Relaxed surfaces of Au2Ni26BGe30GaPt4 (Pm)

Miller indices refer to the conventional cell with roughly a = 10.8 Å, b = 7.0 Å, c = 11.8 Å, beta = 89.7°. A slab's termination, or an adsorbate's site, needn't be the most stable one. Unless it was free, the lattice is the bulk crystal's, which may come from another functional.

A (011) slab (4 Au, 2 B, 2 Ga, 60 Ge, 52 Ni and 8 Pt atoms), relaxed in r2SCAN with the first 48 atoms held:
128
Lattice="10.7541 0 0 0.0629 13.7389 0 0 0 25.4396" pbc="T T F"
Pt 10.707 8.852 10.85
Ni 5.321 1.824 11.027
Ni 10.738 1.889 11.038
Ni 2.625 5.241 11.018
Ni 7.965 5.216 11.003
Ni 5.309 8.677 11.018
Au 8.18 12.05 10.982
Ni 2.683 12.153 11.043
Ni 2.686 2.467 11.345
Ni 5.284 5.771 11.33
Pt 7.997 9.256 11.345
Ni 8.018 2.405 11.365
Ni 10.686 5.808 11.352
Ni 2.708 9.219 11.368
Ni 5.332 12.724 11.379
Au 0.069 12.814 11.432
Ge 6.918 7.153 12.144
Ge 6.916 0.452 12.243
Ge 0.992 3.828 12.194
Ge 6.329 3.786 12.184
Ge 1.613 7.21 12.178
Ge 1.727 0.586 12.322
Ge 1.094 10.651 12.267
Ge 6.213 10.681 12.261
Ge 9.047 5.358 13.117
Ge 3.691 5.466 13.15
Ge 4.294 2.047 13.182
Ge 9.672 2.055 13.187
Ge 4.271 8.916 13.182
Ge 3.694 12.411 13.198
Ga 9.758 9.033 13.251
Ge 9.083 12.383 13.404
Ni 5.321 0.055 14.033
Ni 7.957 3.432 13.998
Ni 2.636 3.46 14.014
Ni 5.309 6.908 14.023
Ni 10.738 0.095 14.084
Ni 2.685 10.405 14.059
Ni 7.94 10.395 14.053
Ni 5.255 3.992 14.328
Ni 10.706 4.005 14.335
Pt 10.707 6.846 14.257
Ni 2.708 7.476 14.326
Ni 2.686 0.644 14.44
Ni 8.018 0.631 14.377
Pt 7.997 7.474 14.37
Ni 0.049 10.993 14.405
Ni 5.278 10.979 14.397
Ge 8.994 8.719 7.153
Ge 3.655 8.824 7.246
Ge 3.574 2.016 7.311
Ge 8.967 2.022 7.311
Ge 4.333 5.377 7.275
Ge 9.742 5.38 7.33
Ge 4.317 12.284 7.275
Ga 9.747 12.42 7.449
Ni 2.675 0.007 8.213
Ni 7.943 0.058 8.189
Ni 5.255 3.386 8.196
Ni 10.651 3.382 8.239
Ni 2.694 6.771 8.213
Ni 8.039 6.76 8.185
Ni 5.255 10.252 8.206
Pt 10.681 10.226 8.309
Pt 7.992 10.855 8.303
Ni 5.192 0.674 8.42
Ni 10.642 0.692 8.4
Ni 8.089 4.05 8.445
Ni 5.193 7.4 8.389
Ni 10.64 7.408 8.382
Ni 2.749 10.89 8.417
Ni 2.718 4.044 8.453
Ge 6.912 8.748 9.025
Ge 1.758 8.788 9.042
Ge 1.08 12.38 9.041
Ge 6.243 12.394 9.043
Ge 1.615 2.051 9.129
Ge 6.942 2.057 9.112
Ge 0.979 5.43 9.119
Ge 6.327 5.415 9.081
B 9.301 10.292 9.941
Ge 9.034 0.588 10.147
Ge 4.284 3.824 10.239
Ge 9.08 7.124 10.182
Ge 3.675 0.401 10.262
Ge 9.642 3.824 10.258
Ge 3.707 7.214 10.253
Ge 4.273 10.697 10.256
Ge 6.362 2.038 15.137
Ge 1.761 5.375 15.094
Ge 6.868 5.384 15.107
Ge 6.274 8.997 15.131
Ge 6.955 12.381 15.139
Ge 1.017 2.07 15.152
Ge 1.093 8.974 15.155
Ge 1.668 12.399 15.165
B 9.462 6.968 16.118
Ge 9.003 3.695 16.192
Ge 9.132 10.913 16.241
Ge 4.342 0.462 16.268
Ge 9.676 0.466 16.306
Ge 3.688 3.839 16.275
Ge 4.365 7.292 16.258
Ge 3.679 10.729 16.344
Pt 10.737 5.356 16.886
Ni 2.648 8.668 16.943
Ni 5.425 12.148 16.95
Ni 2.584 1.849 16.951
Ni 7.888 1.779 16.983
Ni 5.385 5.238 17.001
Ni 0.145 12.257 17.013
Ni 2.694 5.911 17.149
Au 8.257 8.645 17.085
Ni 7.994 12.847 17.148
Ni 2.708 12.893 17.136
Ni 0.033 2.522 17.188
Ni 5.358 2.469 17.167
Pt 7.987 5.903 17.234
Ni 5.429 9.375 17.23
Au 0.141 9.597 17.552
Ge 1.013 7.303 17.995
Ge 6.248 0.44 18.117
Ge 0.965 0.505 18.054
Ge 7.027 3.776 18.129
Ge 1.744 3.893 18.125
Ge 7.052 10.87 18.111
Ge 6.152 7.304 18.244
Ge 1.942 11.1 18.398

A (011) slab (4 Au, 2 B, 2 Ga, 60 Ge, 52 Ni and 8 Pt atoms), relaxed in r2SCAN with the first 64 atoms held:
128
Lattice="10.7541 0 0 0.0629 13.7389 0 0 0 25.4396" pbc="T T F"
Ge 8.994 8.719 5.903
Ge 4.333 5.377 6.025
Ge 3.655 8.824 5.996
Ge 4.317 12.284 6.025
Ge 3.574 2.016 6.061
Ge 8.967 2.022 6.061
Ge 9.742 5.38 6.08
Ga 9.747 12.42 6.199
Ni 7.943 0.058 6.939
Ni 5.255 3.386 6.946
Ni 8.039 6.76 6.935
Ni 2.675 0.007 6.963
Ni 10.651 3.382 6.989
Ni 2.694 6.771 6.963
Ni 5.255 10.252 6.956
Ni 5.193 7.4 7.139
Ni 10.64 7.408 7.132
Pt 10.681 10.226 7.059
Pt 7.992 10.855 7.053
Ni 5.192 0.674 7.17
Ni 10.642 0.692 7.15
Ni 2.718 4.044 7.203
Ni 8.089 4.05 7.195
Ni 2.749 10.89 7.167
Ge 6.327 5.415 7.831
Ge 6.912 8.748 7.775
Ge 1.758 8.788 7.792
Ge 1.08 12.38 7.791
Ge 6.243 12.394 7.793
Ge 1.615 2.051 7.879
Ge 6.942 2.057 7.862
Ge 0.979 5.43 7.869
B 9.301 10.292 8.691
Ge 9.034 0.588 8.897
Ge 9.08 7.124 8.932
Ge 3.675 0.401 9.012
Ge 4.284 3.824 8.989
Ge 9.642 3.824 9.008
Ge 3.707 7.214 9.003
Ge 4.273 10.697 9.006
Pt 10.707 8.852 9.6
Au 8.18 12.05 9.732
Ni 5.321 1.824 9.777
Ni 10.738 1.889 9.788
Ni 2.625 5.241 9.768
Ni 7.965 5.216 9.753
Ni 5.309 8.677 9.768
Ni 2.683 12.153 9.793
Ni 8.018 2.405 10.115
Ni 2.686 2.467 10.095
Ni 5.284 5.771 10.08
Ni 10.686 5.808 10.102
Ni 2.708 9.219 10.118
Pt 7.997 9.256 10.095
Ni 5.332 12.724 10.129
Au 0.069 12.814 10.182
Ge 0.992 3.828 10.944
Ge 6.329 3.786 10.934
Ge 1.613 7.21 10.928
Ge 6.918 7.153 10.894
Ge 6.916 0.452 10.993
Ge 1.094 10.651 11.017
Ge 6.213 10.681 11.011
Ge 1.727 0.586 11.072
Ge 4.283 2.108 11.93
Ge 9.67 2.115 11.941
Ge 3.702 5.545 11.905
Ge 9.074 5.465 11.894
Ge 3.696 12.458 11.947
Ge 4.259 8.977 11.95
Ga 9.765 9.098 11.995
Ge 9.094 12.435 12.154
Ni 5.304 0.135 12.776
Ni 2.65 3.54 12.757
Ni 7.991 3.53 12.752
Ni 5.312 6.989 12.78
Ni 2.676 10.468 12.823
Ni 10.708 0.181 12.886
Ni 7.995 10.47 12.865
Ni 5.251 4.059 13.048
Ni 8.046 0.688 13.087
Ni 10.68 4.074 13.069
Pt 10.7 6.978 13.113
Ni 2.708 7.533 13.084
Pt 8.007 7.551 13.085
Ni 5.251 11.028 13.119
Ni 10.75 11.032 13.145
Ni 2.703 0.685 13.179
Ge 1.745 5.436 13.847
Ge 1.035 2.141 13.894
Ge 6.387 2.108 13.864
Ge 6.868 5.459 13.854
Ge 1.11 9.06 13.942
Ge 6.285 9.069 13.884
Ge 1.638 12.449 13.904
Ge 6.94 12.448 13.878
B 9.464 7.056 14.921
Ge 4.347 0.534 15.01
Ge 9.007 3.771 14.954
Ge 3.69 3.914 15.014
Ge 4.363 7.368 15.014
Ge 9.13 10.985 15.026
Ge 9.666 0.539 15.078
Ge 3.681 10.797 15.093
Ni 2.592 1.921 15.694
Ni 7.881 1.854 15.73
Ni 5.385 5.311 15.746
Pt 10.744 5.417 15.662
Ni 2.652 8.744 15.73
Ni 5.419 12.221 15.693
Ni 0.145 12.329 15.77
Ni 5.36 2.541 15.89
Ni 0.044 2.594 15.932
Ni 2.695 5.982 15.897
Au 8.244 8.715 15.852
Ni 7.978 12.922 15.897
Ni 2.706 12.961 15.862
Pt 7.985 5.972 15.99
Ni 5.428 9.444 15.983
Au 0.135 9.666 16.333
Ge 0.976 0.578 16.796
Ge 1.017 7.368 16.767
Ge 6.237 0.518 16.868
Ge 7.017 3.844 16.875
Ge 1.757 3.958 16.882
Ge 7.038 10.949 16.868
Ge 6.142 7.368 17.001
Ge 1.952 11.174 17.145

A (011) slab (4 Au, 2 B, 2 Ga, 60 Ge, 52 Ni and 8 Pt atoms), relaxed in r2SCAN with the first 64 atoms held:
128
Lattice="10.7541 0 0 0.0629 13.7389 0 0 0 25.4396" pbc="T T F"
Ge 1.942 11.1 5.791
Ge 6.152 7.304 5.945
Ge 6.248 0.44 6.072
Ge 0.965 0.505 6.135
Ge 7.027 3.776 6.061
Ge 1.744 3.893 6.065
Ge 7.052 10.87 6.079
Ge 1.013 7.303 6.195
Au 0.141 9.597 6.638
Ni 0.033 2.522 7.002
Ni 5.358 2.469 7.023
Ni 2.694 5.911 7.041
Pt 7.987 5.903 6.956
Ni 5.429 9.375 6.959
Ni 7.994 12.847 7.042
Au 8.257 8.645 7.105
Ni 2.708 12.893 7.053
Ni 2.584 1.849 7.238
Ni 7.888 1.779 7.207
Ni 5.385 5.238 7.188
Ni 2.648 8.668 7.246
Ni 5.425 12.148 7.24
Ni 0.145 12.257 7.177
Pt 10.737 5.356 7.304
Ge 3.679 10.729 7.845
Ge 4.342 0.462 7.922
Ge 9.676 0.466 7.883
Ge 3.688 3.839 7.915
Ge 4.365 7.292 7.932
Ge 9.132 10.913 7.949
Ge 9.003 3.695 7.997
B 9.462 6.968 8.071
Ge 1.017 2.07 9.037
Ge 1.093 8.974 9.034
Ge 1.668 12.399 9.025
Ge 6.362 2.038 9.053
Ge 1.761 5.375 9.095
Ge 6.868 5.384 9.082
Ge 6.274 8.997 9.058
Ge 6.955 12.381 9.051
Ni 2.686 0.644 9.749
Ni 8.018 0.631 9.813
Pt 7.997 7.474 9.819
Ni 0.049 10.993 9.785
Ni 5.278 10.979 9.793
Ni 5.255 3.992 9.862
Ni 10.706 4.005 9.854
Pt 10.707 6.846 9.932
Ni 2.708 7.476 9.863
Ni 10.738 0.095 10.106
Ni 2.685 10.405 10.131
Ni 7.94 10.395 10.137
Ni 5.321 0.055 10.157
Ni 7.957 3.432 10.192
Ni 2.636 3.46 10.175
Ni 5.309 6.908 10.167
Ge 9.083 12.383 10.786
Ga 9.758 9.033 10.939
Ge 4.294 2.047 11.008
Ge 9.672 2.055 11.003
Ge 3.691 5.466 11.04
Ge 4.271 8.916 11.007
Ge 3.694 12.411 10.991
Ge 9.047 5.358 11.072
Ge 1.701 0.487 11.882
Ge 1.074 10.608 11.938
Ge 6.246 10.629 11.928
Ge 6.918 0.376 11.956
Ge 6.318 3.725 12.003
Ge 1.005 3.755 11.996
Ge 6.913 7.099 12.043
Ge 1.593 7.165 11.993
Ni 7.993 2.331 12.82
Ni 2.688 9.168 12.834
Ni 5.349 12.642 12.843
Ni 2.66 2.362 12.884
Ni 5.295 5.7 12.877
Ni 10.714 5.706 12.854
Pt 8.002 9.186 12.889
Au 0.066 12.727 12.886
Ni 0.015 1.825 13.111
Ni 5.338 1.766 13.138
Ni 7.93 5.149 13.139
Ni 2.595 5.192 13.137
Ni 5.335 8.626 13.143
Ni 2.671 12.092 13.108
Au 8.151 11.994 13.234
Pt 10.737 8.751 13.288
Ge 3.685 0.331 13.932
Ge 4.262 3.761 13.936
Ge 9.622 3.751 13.917
Ge 3.714 7.161 13.916
Ge 4.269 10.636 13.926
Ge 9.041 0.549 14.048
Ge 9.084 7.042 13.991
B 9.305 10.224 14.257
Ge 1.608 1.972 15.079
Ge 6.936 1.988 15.076
Ge 0.979 5.346 15.074
Ge 6.327 5.342 15.106
Ge 1.759 8.708 15.137
Ge 6.91 8.673 15.182
Ge 1.1 12.302 15.221
Ge 6.24 12.318 15.18
Ni 2.718 3.968 15.733
Ni 8.085 3.978 15.737
Ni 5.194 0.604 15.776
Ni 10.638 0.616 15.807
Ni 5.189 7.324 15.789
Ni 10.641 7.328 15.785
Ni 2.76 10.802 15.781
Ni 10.639 3.305 15.941
Pt 10.678 10.136 15.867
Pt 7.989 10.776 15.908
Ni 5.25 3.319 15.979
Ni 2.698 6.692 15.957
Ni 8.043 6.682 15.994
Ni 5.251 10.176 15.982
Ni 2.756 13.681 15.997
Ni 8.003 13.732 15.999
Ga 9.733 12.345 16.738
Ge 3.581 1.953 16.886
Ge 8.957 1.954 16.887
Ge 4.333 5.305 16.911
Ge 9.74 5.302 16.856
Ge 3.654 8.74 16.941
Ge 4.319 12.205 16.94
Ge 9 8.631 17.034

A (011) slab with H2O added as an adsorbate (4 Au, 2 B, 2 Ga, 60 Ge, 2 H, 52 Ni, 1 O and 8 Pt atoms), relaxed in r2SCAN with the first 64 atoms held:
131
Lattice="10.7541 0 0 0.0629 13.7389 0 0 0 25.4396" pbc="T T F"
Ge 1.942 11.1 5.791
Ge 6.152 7.304 5.945
Ge 6.248 0.44 6.072
Ge 0.965 0.505 6.135
Ge 7.027 3.776 6.061
Ge 1.744 3.893 6.065
Ge 7.052 10.87 6.079
Ge 1.013 7.303 6.195
Au 0.141 9.597 6.638
Ni 0.033 2.522 7.002
Ni 5.358 2.469 7.023
Ni 2.694 5.911 7.041
Pt 7.987 5.903 6.956
Ni 5.429 9.375 6.959
Ni 7.994 12.847 7.042
Au 8.257 8.645 7.105
Ni 2.708 12.893 7.053
Ni 2.584 1.849 7.238
Ni 7.888 1.779 7.207
Ni 5.385 5.238 7.188
Ni 2.648 8.668 7.246
Ni 5.425 12.148 7.24
Ni 0.145 12.257 7.177
Pt 10.737 5.356 7.304
Ge 3.679 10.729 7.845
Ge 4.342 0.462 7.922
Ge 9.676 0.466 7.883
Ge 3.688 3.839 7.915
Ge 4.365 7.292 7.932
Ge 9.132 10.913 7.949
Ge 9.003 3.695 7.997
B 9.462 6.968 8.071
Ge 1.017 2.07 9.037
Ge 1.093 8.974 9.034
Ge 1.668 12.399 9.025
Ge 6.362 2.038 9.053
Ge 1.761 5.375 9.095
Ge 6.868 5.384 9.082
Ge 6.274 8.997 9.058
Ge 6.955 12.381 9.051
Ni 2.686 0.644 9.749
Ni 8.018 0.631 9.813
Pt 7.997 7.474 9.819
Ni 0.049 10.993 9.785
Ni 5.278 10.979 9.793
Ni 5.255 3.992 9.862
Ni 10.706 4.005 9.854
Pt 10.707 6.846 9.932
Ni 2.708 7.476 9.863
Ni 10.738 0.095 10.106
Ni 2.685 10.405 10.131
Ni 7.94 10.395 10.137
Ni 5.321 0.055 10.157
Ni 7.957 3.432 10.192
Ni 2.636 3.46 10.175
Ni 5.309 6.908 10.167
Ge 9.083 12.383 10.786
Ga 9.758 9.033 10.939
Ge 4.294 2.047 11.008
Ge 9.672 2.055 11.003
Ge 3.691 5.466 11.04
Ge 4.271 8.916 11.007
Ge 3.694 12.411 10.991
Ge 9.047 5.358 11.072
Ge 1.701 0.49 11.877
Ge 1.075 10.601 11.938
Ge 6.246 10.628 11.931
Ge 6.916 0.376 11.953
Ge 6.317 3.722 11.999
Ge 1.004 3.752 11.994
Ge 6.915 7.095 12.043
Ge 1.593 7.159 11.993
Ni 7.991 2.336 12.812
Ni 2.691 9.166 12.834
Ni 5.349 12.643 12.847
Ni 2.664 2.366 12.876
Ni 5.297 5.697 12.879
Ni 10.715 5.704 12.859
Pt 8.003 9.185 12.891
Au 0.063 12.727 12.871
Ni 0.021 1.823 13.112
Ni 5.338 1.76 13.139
Ni 7.929 5.143 13.138
Ni 2.597 5.186 13.137
Ni 5.338 8.62 13.14
Ni 2.669 12.083 13.109
Au 8.144 11.99 13.237
Pt 10.74 8.738 13.281
Ge 3.684 0.327 13.932
Ge 9.62 3.746 13.92
Ge 4.262 3.756 13.943
Ge 3.72 7.156 13.924
Ge 4.271 10.632 13.934
Ge 9.029 0.55 14.026
Ge 9.081 7.036 13.996
B 9.295 10.225 14.257
Ge 1.618 1.974 15.067
Ge 6.94 1.976 15.077
Ge 0.983 5.338 15.081
Ge 6.33 5.334 15.111
Ge 1.769 8.695 15.133
Ge 6.917 8.678 15.19
Ge 1.1 12.296 15.195
Ge 6.245 12.305 15.193
Ni 2.722 3.962 15.745
Ni 8.086 3.966 15.744
Ni 5.196 0.591 15.772
Ni 10.644 0.611 15.758
Ni 5.198 7.321 15.795
Ni 10.645 7.322 15.782
Pt 10.691 10.129 15.844
Ni 2.755 10.798 15.793
Ni 10.641 3.296 15.941
Pt 8.006 10.777 15.939
Ni 5.25 3.306 15.981
Ni 2.706 6.682 15.962
Ni 8.045 6.68 16.002
Ni 5.253 10.173 15.987
Ni 2.75 13.671 15.999
Ni 8.02 13.716 15.994
Ga 9.76 12.35 16.765
Ge 3.579 1.938 16.896
Ge 8.972 1.925 16.877
Ge 4.345 5.297 16.921
Ge 9.743 5.294 16.86
Ge 3.653 8.736 16.948
Ge 9.015 8.634 17.026
Ge 4.316 12.204 16.953
H 0.505 11.454 18.632
O 10.737 12.27 18.666
H 0.634 12.989 18.661

A (011) slab with H2O added as an adsorbate (4 Au, 2 B, 2 Ga, 60 Ge, 2 H, 52 Ni, 1 O and 8 Pt atoms), relaxed in r2SCAN with the first 64 atoms held:
131
Lattice="10.7541 0 0 0.0629 13.7389 0 0 0 25.4396" pbc="T T F"
Ge 8.994 8.719 5.903
Ge 4.333 5.377 6.025
Ge 3.655 8.824 5.996
Ge 4.317 12.284 6.025
Ge 3.574 2.016 6.061
Ge 8.967 2.022 6.061
Ge 9.742 5.38 6.08
Ga 9.747 12.42 6.199
Ni 7.943 0.058 6.939
Ni 5.255 3.386 6.946
Ni 8.039 6.76 6.935
Ni 2.675 0.007 6.963
Ni 10.651 3.382 6.989
Ni 2.694 6.771 6.963
Ni 5.255 10.252 6.956
Ni 5.193 7.4 7.139
Ni 10.64 7.408 7.132
Pt 10.681 10.226 7.059
Pt 7.992 10.855 7.053
Ni 5.192 0.674 7.17
Ni 10.642 0.692 7.15
Ni 2.718 4.044 7.203
Ni 8.089 4.05 7.195
Ni 2.749 10.89 7.167
Ge 6.327 5.415 7.831
Ge 6.912 8.748 7.775
Ge 1.758 8.788 7.792
Ge 1.08 12.38 7.791
Ge 6.243 12.394 7.793
Ge 1.615 2.051 7.879
Ge 6.942 2.057 7.862
Ge 0.979 5.43 7.869
B 9.301 10.292 8.691
Ge 9.034 0.588 8.897
Ge 9.08 7.124 8.932
Ge 3.675 0.401 9.012
Ge 4.284 3.824 8.989
Ge 9.642 3.824 9.008
Ge 3.707 7.214 9.003
Ge 4.273 10.697 9.006
Pt 10.707 8.852 9.6
Au 8.18 12.05 9.732
Ni 5.321 1.824 9.777
Ni 10.738 1.889 9.788
Ni 2.625 5.241 9.768
Ni 7.965 5.216 9.753
Ni 5.309 8.677 9.768
Ni 2.683 12.153 9.793
Ni 8.018 2.405 10.115
Ni 2.686 2.467 10.095
Ni 5.284 5.771 10.08
Ni 10.686 5.808 10.102
Ni 2.708 9.219 10.118
Pt 7.997 9.256 10.095
Ni 5.332 12.724 10.129
Au 0.069 12.814 10.182
Ge 0.992 3.828 10.944
Ge 6.329 3.786 10.934
Ge 1.613 7.21 10.928
Ge 6.918 7.153 10.894
Ge 6.916 0.452 10.993
Ge 1.094 10.651 11.017
Ge 6.213 10.681 11.011
Ge 1.727 0.586 11.072
Ge 4.287 2.106 11.928
Ge 9.668 2.113 11.938
Ge 3.7 5.54 11.907
Ge 9.078 5.463 11.895
Ge 3.701 12.466 11.944
Ge 4.26 8.971 11.951
Ga 9.763 9.098 11.995
Ge 9.09 12.435 12.151
Ni 5.307 0.132 12.779
Ni 2.649 3.528 12.756
Ni 7.993 3.527 12.752
Ni 5.312 6.984 12.783
Ni 2.685 10.474 12.814
Ni 10.709 0.174 12.876
Ni 7.989 10.468 12.865
Ni 5.249 4.061 13.047
Ni 8.048 0.685 13.089
Ni 10.677 4.072 13.071
Pt 10.698 6.981 13.13
Ni 2.704 7.532 13.085
Pt 8.005 7.551 13.082
Ni 5.25 11.026 13.12
Ni 10.75 11.039 13.143
Ni 2.707 0.688 13.177
Ge 1.734 5.425 13.845
Ge 1.032 2.132 13.895
Ge 6.389 2.108 13.865
Ge 6.872 5.453 13.858
Ge 1.112 9.08 13.924
Ge 6.285 9.067 13.893
Ge 6.941 12.447 13.882
Ge 1.635 12.458 13.913
B 9.44 7.029 14.908
Ge 4.345 0.529 15.012
Ge 9.007 3.76 14.954
Ge 3.689 3.902 15.01
Ge 4.363 7.37 15.017
Ge 9.134 10.973 15.03
Ge 9.676 0.527 15.077
Ge 3.681 10.799 15.093
Ni 7.886 1.842 15.728
Ni 2.59 1.915 15.701
Ni 5.381 5.304 15.743
Pt 10.738 5.39 15.691
Ni 2.654 8.757 15.73
Ni 5.422 12.219 15.694
Ni 0.147 12.311 15.787
Ni 5.361 2.533 15.89
Ni 0.046 2.581 15.937
Ni 2.708 5.963 15.879
Au 8.251 8.703 15.858
Ni 7.983 12.913 15.899
Ni 2.707 12.957 15.872
Pt 7.979 5.961 16.001
Ni 5.429 9.441 15.992
Au 0.135 9.666 16.364
Ge 1.01 7.361 16.688
Ge 0.973 0.569 16.811
Ge 6.239 0.512 16.872
Ge 7.017 3.831 16.882
Ge 1.766 3.944 16.895
Ge 7.043 10.942 16.869
Ge 6.134 7.361 17.005
Ge 1.974 11.161 17.156
H 1.714 6.085 18.908
O 1.387 6.999 18.92
H 2.153 7.542 19.148

A (011) slab with NH3 added as an adsorbate (4 Au, 2 B, 2 Ga, 60 Ge, 3 H, 1 N, 52 Ni and 8 Pt atoms), relaxed in r2SCAN with the first 64 atoms held:
132
Lattice="10.7541 0 0 0.0629 13.7389 0 0 0 25.4396" pbc="T T F"
Ge 1.942 11.1 5.791
Ge 6.152 7.304 5.945
Ge 6.248 0.44 6.072
Ge 0.965 0.505 6.135
Ge 7.027 3.776 6.061
Ge 1.744 3.893 6.065
Ge 7.052 10.87 6.079
Ge 1.013 7.303 6.195
Au 0.141 9.597 6.638
Ni 0.033 2.522 7.002
Ni 5.358 2.469 7.023
Ni 2.694 5.911 7.041
Pt 7.987 5.903 6.956
Ni 5.429 9.375 6.959
Ni 7.994 12.847 7.042
Au 8.257 8.645 7.105
Ni 2.708 12.893 7.053
Ni 2.584 1.849 7.238
Ni 7.888 1.779 7.207
Ni 5.385 5.238 7.188
Ni 2.648 8.668 7.246
Ni 5.425 12.148 7.24
Ni 0.145 12.257 7.177
Pt 10.737 5.356 7.304
Ge 3.679 10.729 7.845
Ge 4.342 0.462 7.922
Ge 9.676 0.466 7.883
Ge 3.688 3.839 7.915
Ge 4.365 7.292 7.932
Ge 9.132 10.913 7.949
Ge 9.003 3.695 7.997
B 9.462 6.968 8.071
Ge 1.017 2.07 9.037
Ge 1.093 8.974 9.034
Ge 1.668 12.399 9.025
Ge 6.362 2.038 9.053
Ge 1.761 5.375 9.095
Ge 6.868 5.384 9.082
Ge 6.274 8.997 9.058
Ge 6.955 12.381 9.051
Ni 2.686 0.644 9.749
Ni 8.018 0.631 9.813
Pt 7.997 7.474 9.819
Ni 0.049 10.993 9.785
Ni 5.278 10.979 9.793
Ni 5.255 3.992 9.862
Ni 10.706 4.005 9.854
Pt 10.707 6.846 9.932
Ni 2.708 7.476 9.863
Ni 10.738 0.095 10.106
Ni 2.685 10.405 10.131
Ni 7.94 10.395 10.137
Ni 5.321 0.055 10.157
Ni 7.957 3.432 10.192
Ni 2.636 3.46 10.175
Ni 5.309 6.908 10.167
Ge 9.083 12.383 10.786
Ga 9.758 9.033 10.939
Ge 4.294 2.047 11.008
Ge 9.672 2.055 11.003
Ge 3.691 5.466 11.04
Ge 4.271 8.916 11.007
Ge 3.694 12.411 10.991
Ge 9.047 5.358 11.072
Ge 1.699 0.489 11.877
Ge 1.075 10.603 11.939
Ge 6.247 10.627 11.931
Ge 6.915 0.377 11.952
Ge 6.317 3.723 11.999
Ge 1.003 3.753 11.994
Ge 6.916 7.096 12.043
Ge 1.592 7.159 11.993
Ni 7.991 2.337 12.811
Ni 2.691 9.166 12.834
Ni 5.348 12.643 12.845
Ni 2.664 2.366 12.874
Ni 5.297 5.698 12.879
Ni 10.714 5.703 12.86
Pt 8.003 9.185 12.896
Au 0.065 12.725 12.882
Ni 0.021 1.823 13.113
Ni 5.339 1.762 13.139
Ni 7.929 5.143 13.138
Ni 2.596 5.187 13.137
Ni 5.339 8.62 13.14
Ni 2.669 12.085 13.109
Au 8.142 11.991 13.231
Pt 10.741 8.737 13.279
Ge 3.684 0.329 13.929
Ge 9.619 3.746 13.921
Ge 4.261 3.757 13.941
Ge 3.72 7.156 13.923
Ge 4.271 10.633 13.931
Ge 9.028 0.549 14.02
Ge 9.081 7.036 13.995
B 9.298 10.231 14.255
Ge 1.617 1.975 15.066
Ge 6.943 1.975 15.078
Ge 0.98 5.338 15.083
Ge 6.331 5.335 15.111
Ge 1.768 8.694 15.133
Ge 6.92 8.682 15.196
Ge 1.089 12.298 15.214
Ge 6.24 12.305 15.192
Ni 10.641 0.611 15.746
Ni 2.722 3.963 15.744
Ni 8.085 3.964 15.746
Ni 5.196 0.592 15.769
Ni 5.2 7.323 15.794
Ni 10.643 7.322 15.783
Pt 10.689 10.13 15.839
Ni 2.754 10.8 15.785
Ni 10.637 3.293 15.943
Pt 8.008 10.788 15.932
Ni 5.252 3.307 15.978
Ni 2.706 6.681 15.961
Ni 8.044 6.682 16.003
Ni 5.252 10.173 15.984
Ni 2.753 13.671 15.993
Ni 8.021 13.708 15.983
Ga 9.758 12.351 16.797
Ge 3.58 1.94 16.894
Ge 8.971 1.913 16.879
Ge 4.346 5.296 16.921
Ge 9.742 5.293 16.859
Ge 3.652 8.736 16.945
Ge 9.014 8.642 17.025
Ge 4.313 12.202 16.953
H 0.773 12.231 18.68
N 10.514 12.291 18.746
H 10.18 11.476 19.25
H 10.277 13.126 19.273
